Relaxed structures: P6/mmm YbSi2(10-11) on P-3m1 MgI2(0001)

4 cells of YbSi2(10-11) on 6 of MgI2(0001), with [1-210] along [11-20]; the film is strained by +4.0% and −0.7% in the plane and −1.4% along its normal. The learned potential PET-MAD placed the film on the substrate, for up to three pairs of terminations. DFT then relaxed up to 6 Å on each side of the interface, with the rest of the substrate held and the rest of the film rigid, and the same atoms of each slab alone.

The interface (36 I, 18 Mg, 40 Si and 20 Yb atoms), relaxed in r2SCAN+rVV10:
114
Lattice="4.1553 0 0 0 21.5917 0 0 0 46.08" pbc="T T F"
I 2.075 1.196 7.044
I 4.152 4.794 7.044
I 2.075 8.393 7.044
I 4.152 11.992 7.044
I 2.075 15.59 7.044
I 4.152 19.189 7.044
Mg 2.073 3.593 8.697
Mg 4.15 7.192 8.697
Mg 2.073 10.79 8.697
Mg 4.15 14.389 8.697
Mg 2.073 17.988 8.697
Mg 4.15 21.586 8.697
I 4.151 2.395 10.358
I 2.073 5.993 10.358
I 4.151 9.592 10.358
I 2.073 13.191 10.358
I 4.151 16.789 10.358
I 2.073 20.388 10.358
I 2.078 1.2 13.878
I 0 4.798 13.878
I 2.078 8.397 13.878
I 0 11.995 13.878
I 2.078 15.594 13.878
I 0 19.193 13.878
Mg 0 0 15.544
Mg 2.078 3.599 15.544
Mg 0 7.197 15.544
Mg 2.078 10.796 15.544
Mg 0 14.394 15.544
Mg 2.078 17.993 15.544
I 0 2.399 17.21
I 2.078 5.998 17.21
I 0 9.596 17.21
I 2.078 13.195 17.21
I 0 16.794 17.21
I 2.078 20.392 17.21
I 4.147 12.028 20.517
I 4.115 4.808 20.733
I 2.062 8.362 20.658
I 2.054 15.72 20.701
I 2.024 1.186 20.797
I 4.109 19.218 20.937
Mg 2.071 10.822 22.172
Mg 4.14 14.391 22.239
Mg 2.026 3.638 22.416
Mg 4.131 7.219 22.387
Mg 4.097 0.07 22.52
Mg 2.035 17.995 22.583
I 2.071 13.173 23.833
I 0.001 9.695 23.906
I 4.093 2.481 24.088
I 2.047 6.058 24.088
I 4.116 16.685 24.17
I 2.009 20.469 24.256
Si 1.913 2.667 27.44
Si 3.974 8.011 27.425
Si 1.896 13.51 27.505
Si 3.99 18.88 27.473
Yb 3.984 15.68 27.933
Yb 1.912 21.06 27.905
Yb 3.982 4.87 27.959
Yb 1.895 10.257 27.959
Si 3.989 1.74 28.202
Si 3.974 12.527 28.169
Si 1.911 17.934 28.193
Si 1.898 7.16 28.257
Si 3.986 0.3 30.062
Si 1.903 5.682 30.074
Si 3.977 11.107 30.067
Si 1.906 16.495 30.065
Yb 1.907 2.642 30.508
Yb 3.979 8.055 30.507
Yb 1.901 13.442 30.52
Yb 3.984 18.838 30.51
Si 3.981 5.023 30.905
Si 1.9 10.421 30.899
Si 3.983 15.817 30.895
Si 1.908 21.204 30.883
Si 3.981 3.454 32.614
Si 1.904 8.852 32.614
Si 3.981 14.25 32.614
Si 1.904 19.648 32.614
Yb 3.982 0.408 33.035
Yb 1.904 5.806 33.035
Yb 3.982 11.204 33.035
Yb 1.904 16.602 33.035
Si 1.906 2.747 33.457
Si 3.984 8.145 33.457
Si 1.906 13.543 33.457
Si 3.984 18.941 33.457
Si 1.905 1.309 35.283
Si 3.982 6.707 35.283
Si 1.905 12.105 35.283
Si 3.982 17.503 35.283
Yb 3.98 3.665 35.689
Yb 1.902 9.063 35.689
Yb 3.98 14.461 35.689
Yb 1.902 19.859 35.689
Si 3.982 0.593 36.108
Si 1.904 5.99 36.108
Si 3.982 11.388 36.108
Si 1.904 16.786 36.108
Si 1.903 4.545 37.939
Si 3.981 9.943 37.939
Si 1.903 15.341 37.939
Si 3.981 20.739 37.939
Yb 1.903 1.539 38.333
Yb 3.981 6.937 38.333
Yb 1.903 12.335 38.333
Yb 3.981 17.733 38.333
Si 3.979 3.861 38.911
Si 1.901 9.259 38.911
Si 3.979 14.657 38.911
Si 1.901 20.055 38.911

The strained slab of P6/mmm YbSi2(10-11) alone (40 Si and 20 Yb atoms), relaxed in r2SCAN+rVV10:
60
Lattice="4.1553 0 0 0 21.5917 0 0 0 25.6" pbc="T T F"
Si 1.903 2.785 7.172
Si 3.98 8.183 7.173
Si 1.903 13.581 7.172
Si 3.98 18.979 7.173
Yb 3.98 4.989 7.734
Yb 1.903 10.387 7.735
Yb 3.98 15.785 7.734
Yb 1.903 21.182 7.735
Si 3.98 1.87 7.954
Si 1.902 7.268 7.954
Si 3.98 12.666 7.955
Si 1.902 18.064 7.954
Si 3.98 0.452 9.838
Si 1.903 5.851 9.838
Si 3.98 11.248 9.838
Si 1.903 16.646 9.838
Yb 1.903 2.796 10.26
Yb 3.98 8.193 10.26
Yb 1.903 13.591 10.26
Yb 3.98 18.989 10.26
Si 3.98 5.16 10.657
Si 1.903 10.558 10.657
Si 3.98 15.956 10.657
Si 1.903 21.354 10.657
Si 3.98 3.596 12.381
Si 1.902 8.994 12.381
Si 3.98 14.392 12.381
Si 1.902 19.79 12.381
Yb 3.981 0.549 12.803
Yb 1.903 5.947 12.803
Yb 3.981 11.345 12.803
Yb 1.903 16.743 12.803
Si 1.905 2.889 13.224
Si 3.983 8.287 13.224
Si 1.905 13.685 13.224
Si 3.983 19.083 13.224
Si 1.903 1.451 15.05
Si 3.981 6.849 15.05
Si 1.903 12.247 15.05
Si 3.981 17.645 15.05
Yb 3.978 3.807 15.456
Yb 1.901 9.205 15.456
Yb 3.978 14.603 15.456
Yb 1.901 20.001 15.456
Si 3.981 0.734 15.875
Si 1.903 6.132 15.875
Si 3.981 11.53 15.875
Si 1.903 16.928 15.875
Si 1.902 4.687 17.706
Si 3.98 10.085 17.706
Si 1.902 15.483 17.706
Si 3.98 20.881 17.706
Yb 1.902 1.681 18.1
Yb 3.979 7.079 18.1
Yb 1.902 12.477 18.1
Yb 3.979 17.875 18.1
Si 3.978 4.003 18.678
Si 1.9 9.401 18.678
Si 3.978 14.799 18.678
Si 1.9 20.197 18.678
